Relaxed point defects in In2ZnGeN4 (Pmn21)

Each is one defect in a periodic cell, named by the atoms that it adds and removes. Nearby atoms may have rearranged, and its site needn't be the most stable one. Unless it was free, the lattice is the bulk crystal's, which may come from another functional.

One interstitial N atom (Ge8In16N33Zn8, charge -1), loosely relaxed in r2SCAN:
65
Lattice="6.744 5.8128 -5.4573 6.744 -5.8128 -5.4573 -6.744 5.8128 -5.4573" pbc="T T T"
N 6.662 5.017 -14.386
In 5.01 3.899 -13.637
In 8.385 4.003 -13.64
N 6.698 0.977 -11.775
N 3.319 0.773 -11.625
N 1.788 3.975 -11.564
N 3.336 6.598 -11.631
N 4.924 3.968 -11.487
N 8.538 3.979 -11.484
N 1.763 9.784 -11.495
In 1.628 1.905 -10.969
Ge 3.345 4.861 -10.954
In 4.994 1.894 -10.908
In 8.419 1.894 -10.943
Zn 6.723 4.898 -10.933
In 1.685 7.717 -10.888
N 3.366 -0.957 -9.074
N 3.4 5.013 -9.102
N 10.092 -0.938 -9.034
N 0.948 2.074 -8.985
N 6.716 -0.745 -8.864
N 6.71 5.025 -8.914
N -0.007 5.121 -8.899
N -1.832 1.809 -8.798
N 5.247 1.862 -8.773
N 8.311 1.856 -8.788
N -1.638 7.661 -8.754
N 1.542 7.719 -8.732
In 8.386 -1.954 -8.299
In 5.061 -1.88 -8.17
Zn 3.599 0.826 -8.163
Ge -0.278 0.93 -8.239
Zn 9.988 0.899 -8.19
Ge 6.776 0.986 -8.178
In -1.627 3.883 -8.235
In 4.997 3.922 -8.221
In 8.396 3.921 -8.202
Ge -0.049 6.838 -8.183
Zn 3.38 6.814 -8.216
N 2.201 2.127 -8.13
In 1.724 4.17 -8.11
N -0.097 0.892 -6.383
N 6.758 0.947 -6.308
N 3.344 6.577 -6.19
N 3.481 0.678 -6.11
N -1.808 3.985 -6.062
N 4.896 3.966 -6.053
N 4.969 -1.883 -6.011
N 1.709 4.089 -5.932
In 1.728 1.895 -5.828
In 5.037 -3.96 -5.496
Zn 6.765 -0.924 -5.477
In -1.723 1.906 -5.482
In 5.057 1.895 -5.452
Ge -3.397 4.841 -5.49
Zn 6.706 4.899 -5.514
Ge 3.395 -1.01 -5.415
Zn -0.069 4.948 -5.438
Ge 3.338 4.861 -5.439
N 3.378 -0.977 -3.552
N 1.556 1.807 -3.483
N -1.585 1.881 -3.337
Zn 3.305 0.906 -2.791
Ge -0.004 0.967 -2.824
N -0.031 0.912 -0.955

One interstitial N atom (Ge8In16N33Zn8, charge -3), loosely relaxed in r2SCAN:
65
Lattice="6.744 5.8128 -5.4573 6.744 -5.8128 -5.4573 -6.744 5.8128 -5.4573" pbc="T T T"
N 6.66 5.034 -14.379
In 5.043 3.853 -13.67
In 8.391 4.045 -13.655
Zn 3.372 6.657 -13.618
N 6.697 0.939 -11.761
N 1.704 3.974 -11.571
N 5.041 3.975 -11.571
N 3.372 6.444 -11.622
N 10.116 0.804 -11.546
N 8.538 3.979 -11.493
N 1.786 9.703 -11.464
In 8.398 1.895 -10.91
Zn 0.019 4.87 -10.906
Zn 6.726 4.87 -10.906
In 1.776 1.898 -10.81
In 4.969 1.897 -10.811
Ge 3.373 4.626 -10.774
In 1.774 7.604 -10.837
N 3.372 2.915 -9.707
N 10.117 -0.981 -9.085
N 3.373 -0.873 -9.074
N 3.373 5.335 -8.998
N 6.828 -0.778 -8.921
N 0.028 5.046 -8.86
N 6.717 5.046 -8.86
N -1.689 1.834 -8.751
N 8.433 1.834 -8.751
N -1.596 7.609 -8.841
N 1.517 7.773 -8.696
N 1.337 1.778 -8.64
N 5.407 1.778 -8.639
Zn 3.372 1.096 -8.326
In 1.82 3.911 -8.316
In 4.925 3.911 -8.317
In 8.445 -1.959 -8.214
In 5.098 -1.768 -8.197
In -1.65 3.907 -8.173
In 8.395 3.907 -8.173
Ge -0.019 6.794 -8.177
Ge -0.164 0.924 -8.134
Ge 6.908 0.924 -8.134
Zn 3.372 6.983 -8.08
N 6.792 -4.873 -6.304
N -0.075 0.898 -6.258
N 6.82 0.899 -6.258
N -3.371 6.474 -6.254
N 3.372 0.753 -6.209
N 1.806 3.973 -6.1
N 4.939 3.973 -6.1
N 4.951 -1.833 -6.036
N -1.785 3.89 -6.006
In 1.669 1.883 -5.57
In 5.076 1.883 -5.57
In 5.09 -3.917 -5.453
Ge 3.372 -0.97 -5.468
Ge -3.371 4.8 -5.496
Ge 3.373 4.836 -5.493
Zn 0.015 4.885 -5.503
Zn 6.73 4.885 -5.503
In -1.773 1.79 -5.38
N 3.373 -0.988 -3.6
N 1.597 1.796 -3.384
N -1.515 1.961 -3.238
Zn 3.373 0.879 -2.786
Ge 0.02 0.981 -2.72

One interstitial N atom (Ge8In16N33Zn8, charge +2, atomic moments summing to 0.7 μB), loosely relaxed in r2SCAN:
65
Lattice="6.744 5.8128 -5.4573 6.744 -5.8128 -5.4573 -6.744 5.8128 -5.4573" pbc="T T T"
N 6.668 5.009 -14.368
In 4.989 3.862 -13.639
In 8.389 3.938 -13.647
N 3.339 6.567 -11.634
N 1.758 3.986 -11.532
N 4.923 3.955 -11.489
N 8.507 3.961 -11.496
N 1.76 9.781 -11.483
In 1.687 1.895 -11.318
In 5.032 1.879 -10.92
In 8.414 1.878 -10.939
Ge 3.345 4.838 -10.95
Zn 6.723 4.864 -10.929
In 1.67 7.699 -10.92
N 1.229 1.711 -9.055
N 3.388 4.923 -9.079
N 3.354 -0.937 -9.044
N 10.1 -0.924 -9.048
N 6.701 -0.742 -8.896
N 6.718 5.031 -8.923
N -0.051 5.082 -8.91
N -1.724 1.852 -8.787
N 5.215 1.855 -8.771
N 8.317 1.853 -8.778
N -1.634 7.645 -8.78
N 1.546 7.665 -8.759
N 2.139 2.067 -8.354
In 8.378 -1.862 -8.274
In 5.065 -1.919 -8.192
Zn 10.009 0.914 -8.196
Ge 6.775 0.981 -8.185
In -1.706 3.935 -8.188
In 5.049 3.925 -8.203
In 8.394 3.926 -8.192
Ge -0.056 6.83 -8.198
Zn 3.383 6.798 -8.222
Zn 3.755 0.737 -8.09
Ge -0.365 0.823 -8.14
In 1.698 4.385 -8.032
N -0.056 0.925 -6.344
N 6.729 0.929 -6.322
N -0.028 6.742 -6.335
N -3.364 6.549 -6.188
N 3.334 6.549 -6.194
N 3.374 0.722 -6.146
N 4.935 -1.865 -6.032
N -1.82 3.971 -6.033
N 1.753 3.982 -5.973
N 4.926 3.954 -6.047
In 5.004 -3.944 -5.504
Ge 3.349 -1.015 -5.452
Zn 6.72 -0.92 -5.493
In -1.754 1.898 -5.473
In 1.68 1.864 -5.515
In 5.046 1.889 -5.471
Ge -3.405 4.827 -5.464
Zn 6.717 4.879 -5.505
Ge 3.381 4.84 -5.446
Zn -0.078 4.918 -5.446
N 3.346 -0.954 -3.594
N -1.611 1.846 -3.333
N 1.544 1.835 -3.321
Ge -0.051 0.943 -2.792
Zn 3.358 0.886 -2.796
N -0.067 0.898 -0.92

One interstitial N atom (Ge8In16N33Zn8, charge -2, atomic moments summing to 0.8 μB), relaxed in r2SCAN:
65
Lattice="6.744 5.8128 -5.4573 6.744 -5.8128 -5.4573 -6.744 5.8128 -5.4573" pbc="T T T"
N 6.676 5.017 -14.376
In 5.047 3.853 -13.684
In 8.399 4.011 -13.65
Zn 3.372 6.667 -13.64
N 6.709 0.942 -11.766
N 10.117 0.788 -11.562
N 1.719 3.98 -11.578
N 5.026 3.98 -11.577
N 3.372 6.48 -11.634
N 8.538 3.974 -11.487
N 1.794 9.738 -11.469
In 8.41 1.89 -10.909
Ge 3.372 4.688 -10.853
Zn 0.017 4.877 -10.914
Zn 6.728 4.877 -10.914
In 1.758 7.638 -10.871
In 1.743 1.924 -10.817
In 5.003 1.925 -10.818
N 3.372 3.031 -9.623
N 10.116 -0.98 -9.086
N 3.373 -0.887 -9.057
N 3.372 5.267 -9.039
N 6.813 -0.795 -8.918
N 0.024 5.04 -8.868
N 6.72 5.039 -8.867
N -1.666 1.829 -8.752
N 8.411 1.829 -8.752
N -1.588 7.603 -8.825
N 1.377 1.758 -8.664
N 5.368 1.758 -8.664
N 1.549 7.733 -8.716
Zn 3.373 1.051 -8.276
In 1.769 3.896 -8.284
In 4.976 3.896 -8.283
In 8.442 -1.96 -8.227
In 5.09 -1.802 -8.193
In -1.657 3.905 -8.178
In 8.402 3.905 -8.178
Ge -0.007 6.784 -8.18
Ge -0.138 0.911 -8.148
Ge 6.883 0.911 -8.148
Zn 3.372 6.943 -8.086
N 6.78 -4.871 -6.308
N -0.065 0.904 -6.273
N 6.81 0.905 -6.273
N 3.372 0.751 -6.192
N -3.371 6.54 -6.192
N 1.804 3.964 -6.092
N 4.941 3.964 -6.091
N 4.951 -1.839 -6.029
N -1.793 3.925 -6.012
In 5.079 -3.923 -5.451
Ge 3.372 -0.974 -5.458
In 1.672 1.874 -5.546
In 5.073 1.873 -5.546
Ge -3.371 4.831 -5.475
Ge 3.372 4.829 -5.491
Zn 0.011 4.89 -5.498
Zn 6.734 4.89 -5.498
In -1.758 1.825 -5.414
N 3.372 -0.972 -3.587
N 1.589 1.79 -3.368
N -1.548 1.92 -3.258
Zn 3.372 0.888 -2.754
Ge 0.009 0.971 -2.723

One interstitial Zn atom (Ge8In16N32Zn9, charge +2), loosely relaxed in r2SCAN:
65
Lattice="6.744 5.8128 -5.4573 6.744 -5.8128 -5.4573 -6.744 5.8128 -5.4573" pbc="T T T"
N 6.758 5.016 -14.351
In 5.081 3.903 -13.694
In 8.433 3.89 -13.664
Zn 3.375 6.713 -13.633
N 6.75 0.919 -11.732
N 10.104 0.723 -11.591
N 3.389 0.785 -11.607
N 3.351 6.543 -11.562
N 1.788 9.909 -11.563
N 5.051 3.913 -11.528
N 8.536 3.928 -11.499
N 1.816 3.993 -11.453
In 1.688 7.899 -11.139
Ge 3.515 4.748 -10.997
In 1.693 1.879 -10.922
In 5.058 1.86 -10.875
In 8.448 1.864 -10.879
Zn 6.778 4.894 -10.942
Zn 1.675 5.764 -9.775
N 3.366 -0.962 -9.068
N 3.338 4.826 -9.067
N 10.115 -0.937 -9.014
N 6.739 -0.758 -8.873
N 6.707 5.071 -8.908
N 1.578 1.772 -8.771
N 0.045 5.04 -8.846
N -1.619 7.636 -8.755
N 1.544 7.586 -8.837
N -1.581 1.813 -8.738
N 5.152 1.846 -8.724
N 8.324 1.858 -8.705
In 8.413 3.984 -8.272
In 5.059 -1.903 -8.229
In 8.412 -1.888 -8.187
Ge -0.001 0.927 -8.18
Zn 3.37 0.873 -8.196
Ge 6.734 0.969 -8.183
In -1.685 3.889 -8.198
In 5.083 3.921 -8.153
Zn -3.383 6.716 -8.175
Zn 3.493 6.737 -8.113
Ge -0.083 6.809 -8.114
In 1.69 3.735 -8.034
N 6.733 -4.866 -6.312
N 0.001 0.924 -6.314
N 6.755 0.917 -6.296
N 3.37 0.731 -6.17
N 4.907 -1.907 -6.065
N 4.95 3.95 -6.002
N -1.789 3.962 -6.043
N 1.788 3.919 -5.938
Zn 6.573 -0.985 -5.59
Ge 3.362 -0.998 -5.481
In -1.688 1.877 -5.467
In 5.031 1.86 -5.46
Ge -3.35 4.868 -5.475
Zn 6.726 4.928 -5.465
In 5.037 -3.966 -5.435
In 1.699 1.818 -5.403
Ge 3.371 4.811 -5.42
Zn -0.004 4.872 -5.447
N 3.402 -0.932 -3.615
N -1.574 1.839 -3.311
N 1.582 1.836 -3.258
Ge -0.003 0.978 -2.717

One interstitial Ge atom (Ge9In16N32Zn8, charge +4), loosely relaxed in r2SCAN:
65
Lattice="6.744 5.8128 -5.4573 6.744 -5.8128 -5.4573 -6.744 5.8128 -5.4573" pbc="T T T"
N 6.794 5.072 -14.395
In 8.453 3.956 -13.672
In 5.188 3.919 -13.598
Zn 3.384 6.767 -13.624
N 3.398 6.554 -11.596
N 5.006 3.907 -11.453
N 8.541 3.951 -11.519
N 1.812 9.769 -11.529
N 1.793 3.866 -11.338
In 1.732 1.592 -11.22
Ge 3.47 4.833 -11.002
Zn 6.785 4.892 -10.954
In 1.728 7.711 -10.958
In 5.094 1.823 -10.915
In 8.45 1.939 -10.864
Ge 1.566 3.72 -9.421
N 3.382 -0.916 -9.1
N 3.169 4.719 -9.05
N 1.548 1.924 -8.972
N 6.682 5.013 -8.934
N 10.211 -0.936 -8.847
N 6.723 -0.763 -8.765
N -1.594 1.832 -8.807
N 5.187 1.839 -8.772
N 0.178 4.932 -8.84
N 1.616 7.645 -8.781
N -1.587 7.654 -8.815
N 8.345 1.84 -8.739
In 8.42 -1.941 -8.343
Zn 3.409 0.922 -8.255
Ge -0.007 0.992 -8.261
Ge -0.025 6.874 -8.298
Zn 3.473 6.852 -8.309
In 5.02 -1.913 -8.215
Ge 6.762 0.999 -8.171
In -1.662 3.887 -8.218
In 5.023 3.894 -8.182
In 8.411 3.946 -8.227
In 1.717 5.176 -7.199
N 0.047 0.911 -6.401
N 0.095 6.645 -6.401
N 6.768 0.956 -6.305
N 3.381 0.717 -6.232
N 3.304 6.443 -6.166
N -3.237 6.481 -6.248
N 4.926 -1.91 -6.061
N -1.762 3.917 -6.064
N 4.989 3.933 -6.014
Zn 6.602 -0.899 -5.758
N 1.846 3.932 -5.585
In 5.035 -3.974 -5.496
Ge 3.37 -0.999 -5.494
In 1.721 1.81 -5.487
In -1.631 1.855 -5.54
In 5.025 1.86 -5.523
Ge -3.342 4.772 -5.503
Zn 6.77 4.828 -5.492
Zn -0.188 4.854 -5.267
Ge 3.53 4.77 -5.225
N 3.407 -0.967 -3.632
N -1.566 1.837 -3.378
N 1.59 1.772 -3.272
Ge -0.028 0.921 -2.786
Zn 3.41 0.86 -2.81
N -0.085 0.843 -0.927

One interstitial Ge atom (Ge9In16N32Zn8, charge +2), loosely relaxed in r2SCAN:
65
Lattice="6.744 5.8128 -5.4573 6.744 -5.8128 -5.4573 -6.744 5.8128 -5.4573" pbc="T T T"
N 6.744 5.033 -14.362
In 5.071 3.941 -13.629
In 8.418 3.927 -13.642
N 3.562 6.49 -11.829
In 1.804 7.698 -11.672
N 1.778 9.798 -11.584
N 10.156 0.733 -11.466
N 6.614 0.883 -11.531
N 1.797 3.95 -11.489
N 4.982 3.923 -11.464
N 8.546 3.973 -11.456
In 1.676 1.854 -10.951
In 8.421 1.874 -10.957
Ge 3.417 4.814 -11.033
Zn 6.75 4.894 -10.955
In 4.909 1.881 -10.84
Ge 1.686 6.299 -9.537
N 3.348 -0.963 -9.081
N 3.249 5.002 -9.089
N 10.109 -0.997 -9.042
N 6.716 -0.78 -8.903
N 6.676 5.089 -8.929
N 1.597 1.796 -8.795
N -1.503 1.878 -8.775
N 0.122 5.181 -8.835
N 5.059 1.888 -8.733
N 8.294 1.866 -8.708
N -1.62 7.673 -8.719
Zn 10.238 0.874 -8.381
Ge 6.638 0.969 -8.286
In 8.402 4.031 -8.335
In 5.044 -1.876 -8.21
In 8.394 -1.884 -8.2
Ge 0.028 0.947 -8.188
Zn 3.346 0.871 -8.178
In -1.659 3.929 -8.207
In 5.049 3.956 -8.182
N 1.546 7.593 -8.17
In 1.689 3.773 -8.101
Ge -0.199 6.839 -7.883
Zn 3.657 6.78 -7.924
N 6.675 0.897 -6.431
N 0.044 0.922 -6.329
N 3.401 0.751 -6.158
N -3.411 6.535 -6.182
N -1.803 3.932 -6.061
N 4.956 -1.864 -6.046
N 1.793 3.934 -5.998
N 4.952 3.942 -6.035
Zn 6.702 -0.941 -5.601
Ge 3.39 -0.975 -5.473
In -1.66 1.861 -5.492
In 5.083 1.868 -5.451
Ge -3.384 4.807 -5.495
Zn 6.744 4.867 -5.486
In 5.105 -3.917 -5.44
In 1.726 1.839 -5.436
Zn -0.022 4.804 -5.436
Ge 3.384 4.783 -5.43
N 3.431 -0.906 -3.607
N 1.578 1.846 -3.293
N -1.56 1.868 -3.326
Zn 3.342 0.929 -2.734
Ge 0.008 0.99 -2.74
N -0.011 0.904 -0.882

One interstitial Ge atom (Ge9In16N32Zn8, charge +3, atomic moments summing to 0.8 μB), loosely relaxed in r2SCAN:
65
Lattice="6.744 5.8128 -5.4573 6.744 -5.8128 -5.4573 -6.744 5.8128 -5.4573" pbc="T T T"
N 6.748 5.022 -14.361
In 5.075 3.928 -13.655
In 8.434 3.926 -13.671
N 3.479 6.526 -11.693
N 6.689 0.925 -11.595
In 1.769 7.793 -11.616
N 1.783 9.861 -11.581
N 10.12 0.743 -11.505
N 1.8 3.949 -11.5
N 5.002 3.924 -11.486
N 8.548 3.95 -11.489
In 1.682 1.851 -10.952
Ge 3.438 4.772 -11.043
Zn 6.76 4.894 -10.962
In 8.44 1.892 -10.87
In 4.966 1.879 -10.849
Ge 1.671 6.078 -9.596
N 3.366 -0.957 -9.083
N 3.224 4.961 -9.093
N 10.112 -0.959 -9.022
N 6.722 -0.755 -8.892
N 6.665 5.097 -8.936
N 1.589 1.777 -8.798
N -1.531 1.852 -8.757
N 0.134 5.14 -8.822
N 5.089 1.888 -8.726
N 8.305 1.887 -8.65
N -1.628 7.662 -8.726
N 1.538 7.581 -8.491
Zn 10.208 0.889 -8.299
In 8.402 4.071 -8.323
In 5.051 -1.878 -8.215
In 8.397 -1.89 -8.219
Ge 0.019 0.932 -8.188
Zn 3.356 0.87 -8.191
Ge 6.659 0.975 -8.241
In -1.674 3.911 -8.216
In 5.063 3.954 -8.161
In 1.691 3.712 -8.033
Zn 3.626 6.792 -7.964
Ge -0.167 6.856 -7.949
N 6.696 0.912 -6.362
N 0.029 0.922 -6.328
N 3.393 0.744 -6.172
N -3.379 6.563 -6.172
N 4.951 -1.881 -6.051
N -1.787 3.957 -6.069
N 4.939 3.954 -6.021
N 1.784 3.927 -5.947
Zn 6.674 -0.98 -5.637
Ge 3.389 -0.982 -5.49
In -1.648 1.887 -5.478
Ge -3.362 4.838 -5.491
Zn 6.733 4.89 -5.476
In 5.083 -3.937 -5.433
In 1.719 1.816 -5.416
In 5.051 1.875 -5.444
Zn -0.019 4.845 -5.438
Ge 3.372 4.805 -5.418
N 3.431 -0.906 -3.624
N 1.58 1.837 -3.279
N -1.564 1.871 -3.322
Zn 3.347 0.926 -2.724
Ge -0.001 0.996 -2.73
N -0.017 0.914 -0.873

One interstitial In atom (Ge8In17N32Zn8, charge +3), loosely relaxed in r2SCAN:
65
Lattice="6.744 5.8128 -5.4573 6.744 -5.8128 -5.4573 -6.744 5.8128 -5.4573" pbc="T T T"
N 6.678 4.992 -14.355
In 8.389 3.929 -13.662
In 4.999 3.963 -13.604
N 10.131 0.759 -11.608
N 3.354 6.566 -11.588
N 8.535 4 -11.513
N 1.785 9.779 -11.472
N 1.785 3.936 -11.405
N 4.942 3.963 -11.433
In 1.719 1.793 -11.029
In 5.027 1.869 -10.901
Ge 3.365 4.845 -10.9
Zn 6.754 4.922 -10.936
In 1.671 7.702 -10.935
In 8.406 2.038 -10.778
N 3.371 -1.012 -9.056
N 10.073 -0.902 -9.038
N 3.342 4.88 -8.974
N 6.761 -0.751 -8.902
N 1.572 1.593 -8.879
N 6.751 5.066 -8.907
N -1.592 1.836 -8.755
N 5.151 1.8 -8.758
N 0.032 5.098 -8.833
N -1.861 7.736 -8.836
N 1.269 7.716 -8.818
N 8.315 1.864 -8.691
In 1.645 3.546 -8.381
Ge -0.367 6.914 -8.281
In 5.087 -1.857 -8.182
Zn 3.389 0.808 -8.209
Ge -0.05 0.888 -8.208
Zn 10.1 0.933 -8.179
Ge 6.742 0.957 -8.172
In 5.133 3.842 -8.203
In -1.684 3.919 -8.186
In 8.43 3.955 -8.152
In 8.408 -1.864 -8.143
Zn 4.251 6.516 -8.068
In 1.865 6.061 -7.605
N 0.026 6.776 -6.381
N 0.013 0.941 -6.35
N 6.724 0.92 -6.312
N 3.338 0.764 -6.194
N 1.804 4.068 -6.184
N -3.327 6.519 -6.193
N 4.97 3.974 -6.053
N 4.958 -1.823 -6.029
N -1.784 3.961 -6.045
Ge 3.367 -0.956 -5.471
Zn 6.732 -0.902 -5.451
In -1.69 1.892 -5.537
In 1.689 1.923 -5.499
In 5.008 1.888 -5.545
Ge -3.366 4.8 -5.46
Zn 6.746 4.883 -5.466
In 5.107 -3.865 -5.43
Ge 3.42 4.793 -5.415
Zn -0.066 4.892 -5.449
N 3.378 -0.962 -3.607
N -1.356 1.946 -3.412
N 1.658 1.896 -3.339
Zn 3.294 0.864 -2.758
Ge 0.144 0.996 -2.783
N -0.027 0.913 -0.918

One interstitial In atom (Ge8In17N32Zn8, charge +1), loosely relaxed in r2SCAN:
65
Lattice="6.744 5.8128 -5.4573 6.744 -5.8128 -5.4573 -6.744 5.8128 -5.4573" pbc="T T T"
N 6.744 5.028 -14.33
In 5.062 3.924 -13.622
In 8.426 3.924 -13.622
N 3.359 6.542 -11.62
N 1.79 3.914 -11.481
N 4.952 3.95 -11.476
N 8.537 3.95 -11.475
N 1.808 9.812 -11.484
In 1.911 1.683 -11.121
In 5.092 1.887 -10.912
In 8.398 1.888 -10.911
Ge 3.373 4.809 -10.913
Zn 6.744 4.846 -10.913
In 1.746 7.755 -10.916
Zn 0.001 10.682 -10.892
In 0.002 3.124 -9.99
N 3.38 4.88 -9.05
N 3.359 -0.905 -9.015
N 10.129 -0.905 -9.014
N 6.744 5.058 -8.897
N 6.745 -0.714 -8.848
N -1.54 1.884 -8.8
N 1.542 1.883 -8.799
N 5.151 1.874 -8.768
N 8.338 1.874 -8.768
N 0 5.049 -8.846
N -1.572 7.67 -8.771
N 1.572 7.671 -8.772
Zn 3.327 6.733 -8.262
In 5.074 -1.874 -8.206
In 8.415 -1.874 -8.205
Zn 3.39 0.94 -8.189
Zn 10.1 0.941 -8.19
Ge 6.744 1.04 -8.223
In 5.082 3.946 -8.187
In 8.407 3.946 -8.187
Ge 0 6.823 -8.178
Ge 0.001 0.905 -8.131
In -1.792 4 -7.998
In 1.793 4 -7.998
N 6.744 1.159 -6.363
N 6.745 -4.915 -6.299
N 0.001 0.883 -6.286
N 0.001 6.711 -6.321
N 3.386 0.73 -6.162
N -3.19 6.442 -6.239
N 3.193 6.444 -6.239
N 4.955 -1.897 -6.025
N 4.938 4 -6.026
N -1.763 3.894 -5.901
N 1.765 3.895 -5.902
In 4.835 -4.129 -5.666
Zn 6.74 -0.57 -5.636
Ge 3.372 -1.003 -5.456
In 4.999 1.944 -5.458
In -1.695 1.801 -5.411
In 1.696 1.802 -5.411
Ge -3.345 4.781 -5.405
Ge 3.346 4.783 -5.405
Zn 0.001 4.89 -5.418
N 3.365 -0.933 -3.593
N -1.589 1.835 -3.247
N 1.59 1.835 -3.247
Zn 3.417 0.92 -2.804
Ge 0.001 0.958 -2.722

One interstitial In atom (Ge8In17N32Zn8, charge +2, atomic moments summing to 0.7 μB), loosely relaxed in r2SCAN:
65
Lattice="6.744 5.8128 -5.4573 6.744 -5.8128 -5.4573 -6.744 5.8128 -5.4573" pbc="T T T"
N 6.744 5.03 -14.328
In 5.066 3.918 -13.623
In 8.423 3.918 -13.623
N 3.356 6.54 -11.624
N 1.755 3.905 -11.462
N 4.938 3.95 -11.475
N 8.552 3.949 -11.475
N 1.806 9.823 -11.482
In 1.942 1.673 -11.122
In 5.105 1.885 -10.919
In 8.383 1.885 -10.919
Ge 3.359 4.809 -10.906
Zn 6.745 4.854 -10.909
In 1.744 7.764 -10.923
Zn 0.001 10.698 -10.89
In 0.002 3.118 -10.017
N 3.362 -0.909 -9.007
N 10.127 -0.909 -9.006
N 3.375 4.878 -9.048
N 0 5.015 -8.854
N 6.745 5.075 -8.882
N 6.745 -0.714 -8.845
N -1.517 1.907 -8.828
N 1.518 1.906 -8.828
N 5.151 1.88 -8.775
N 8.338 1.88 -8.775
N -1.568 7.664 -8.778
N 1.569 7.664 -8.778
Zn 3.318 6.729 -8.262
In 5.078 -1.874 -8.204
In 8.411 -1.873 -8.203
Zn 3.4 0.937 -8.193
Zn 10.089 0.937 -8.193
Ge 6.744 1.046 -8.23
In 5.081 3.951 -8.188
In 8.408 3.951 -8.188
Ge 0 6.805 -8.198
Ge 0 0.908 -8.138
In -1.796 4.001 -7.987
In 1.797 4.001 -7.987
N 6.744 1.172 -6.373
N 6.746 -4.857 -6.268
N 0 0.888 -6.293
N 0 6.691 -6.339
N 3.389 0.728 -6.166
N -3.173 6.433 -6.24
N 3.175 6.434 -6.24
N 4.991 -1.906 -6.005
N 4.94 4.011 -6.024
N -1.765 3.878 -5.894
N 1.767 3.878 -5.895
In 4.805 -4.138 -5.665
Zn 6.741 -0.555 -5.656
In 5.001 1.952 -5.465
Ge 3.386 -1.004 -5.449
In -1.695 1.789 -5.399
In 1.696 1.789 -5.399
Ge -3.34 4.776 -5.4
Ge 3.342 4.777 -5.4
Zn 0.001 4.881 -5.415
N 3.37 -0.935 -3.591
N -1.595 1.837 -3.232
N 1.597 1.837 -3.232
Zn 3.427 0.916 -2.805
Ge 0.001 0.975 -2.704

N in place of one Zn atom (Ge8In16N33Zn7, charge +1), loosely relaxed in r2SCAN:
64
Lattice="6.744 5.8128 -5.4573 6.744 -5.8128 -5.4573 -6.744 5.8128 -5.4573" pbc="T T T"
N 6.746 5.065 -14.35
In 5.053 4 -13.598
In 8.439 4.001 -13.599
N 2.055 3.822 -11.555
N 3.39 6.551 -11.619
N 1.797 9.755 -11.485
N 5.056 3.965 -11.431
N 8.438 3.964 -11.433
In 1.699 1.866 -10.935
In 5.055 1.869 -10.925
In 8.441 1.869 -10.925
Ge 3.442 4.804 -10.92
Zn 6.749 4.911 -10.887
Zn 0.004 10.704 -10.914
In 1.808 7.723 -10.841
N 0.004 5.332 -10.697
N 0.004 5.343 -9.34
N 3.395 -0.936 -9.069
N 10.098 -0.937 -9.07
N 3.376 4.895 -9.039
N 6.746 -0.82 -8.883
N 6.746 5.047 -8.859
N -1.572 1.845 -8.767
N 1.577 1.844 -8.769
N 5.199 1.804 -8.674
N 8.296 1.804 -8.674
N -1.626 7.734 -8.71
N 1.632 7.735 -8.71
In -1.693 3.909 -8.272
In 1.699 3.907 -8.272
Zn 3.381 0.896 -8.193
Ge 6.747 0.871 -8.181
Zn 10.113 0.895 -8.193
Ge 0.003 0.976 -8.19
In 5.079 3.921 -8.183
In 8.414 3.922 -8.183
Zn 3.415 6.74 -8.166
Ge 0.004 6.968 -8.228
In 5.057 -1.916 -8.148
In 8.435 -1.915 -8.148
N 0.004 6.702 -6.379
N 0.004 0.928 -6.329
N 3.36 0.738 -6.161
N -3.355 6.545 -6.15
N 3.363 6.544 -6.15
N 4.693 -1.993 -6.098
N -1.759 3.964 -6.098
N 1.766 3.963 -6.099
N 4.954 3.941 -6.027
N 6.747 0.695 -5.915
In 5.053 -3.948 -5.477
Ge 3.307 -1.01 -5.462
In -1.669 1.887 -5.477
In 1.675 1.887 -5.476
Ge -3.348 4.825 -5.473
Ge 3.355 4.824 -5.474
Zn 0.004 4.867 -5.49
In 4.942 1.91 -5.384
N 3.373 -0.917 -3.581
N -1.572 1.832 -3.323
N 1.578 1.833 -3.322
Zn 3.334 0.928 -2.708
Ge 0.003 0.972 -2.733
N 0.004 0.914 -0.865

N in place of one Zn atom (Ge8In16N33Zn7, charge +3), loosely relaxed in r2SCAN:
64
Lattice="6.744 5.8128 -5.4573 6.744 -5.8128 -5.4573 -6.744 5.8128 -5.4573" pbc="T T T"
N 6.747 5.047 -14.364
In 5.052 4.009 -13.626
In 8.442 4.007 -13.629
N 6.747 0.942 -11.727
N 3.381 6.554 -11.636
N 1.922 3.891 -11.503
N 5.017 3.982 -11.472
N 8.483 3.981 -11.475
N 1.79 9.761 -11.501
In 1.677 1.879 -10.959
In 4.969 1.918 -10.965
In 8.523 1.918 -10.962
Ge 3.397 4.803 -10.934
Zn 6.751 4.897 -10.93
In 1.874 7.762 -10.849
N -0.016 5.531 -10.293
N -0.01 5.131 -9.163
N 3.406 -0.955 -9.07
N 10.089 -0.954 -9.071
N 3.375 4.898 -9.053
N 6.748 -0.811 -8.931
N 6.748 5.074 -8.908
N -1.577 1.798 -8.794
N 1.583 1.797 -8.795
N 5.161 1.85 -8.735
N 8.333 1.85 -8.733
N -1.599 7.69 -8.722
N 1.604 7.686 -8.724
Ge 6.747 0.954 -8.602
Zn 3.378 0.866 -8.212
Zn 10.119 0.867 -8.211
Ge 0.003 0.96 -8.199
In -1.825 3.793 -8.202
In 1.834 3.79 -8.202
In 5.103 3.965 -8.204
In 8.392 3.965 -8.201
Zn 3.437 6.719 -8.172
In 5.07 -1.899 -8.131
In 8.426 -1.898 -8.132
Ge 0.002 7.069 -8.062
N 0.003 0.924 -6.341
N 3.37 0.743 -6.179
N -3.38 6.539 -6.167
N 3.386 6.542 -6.166
N -1.772 3.947 -6.079
N 1.78 3.948 -6.08
N 4.84 -1.915 -6.04
N 4.962 3.952 -6.046
N 6.744 0.47 -5.747
In 5.075 -3.932 -5.5
Ge 3.356 -1.007 -5.477
In -1.658 1.862 -5.455
In 1.664 1.862 -5.456
Ge -3.348 4.828 -5.47
Zn 0.004 4.818 -5.543
Ge 3.357 4.831 -5.471
Zn 6.749 4.906 -5.467
In 4.873 1.956 -5.391
N 3.374 -0.915 -3.596
N -1.575 1.851 -3.312
N 1.58 1.851 -3.313
Zn 3.312 0.906 -2.715
Ge 0.003 0.986 -2.739
N 0.003 0.902 -0.88
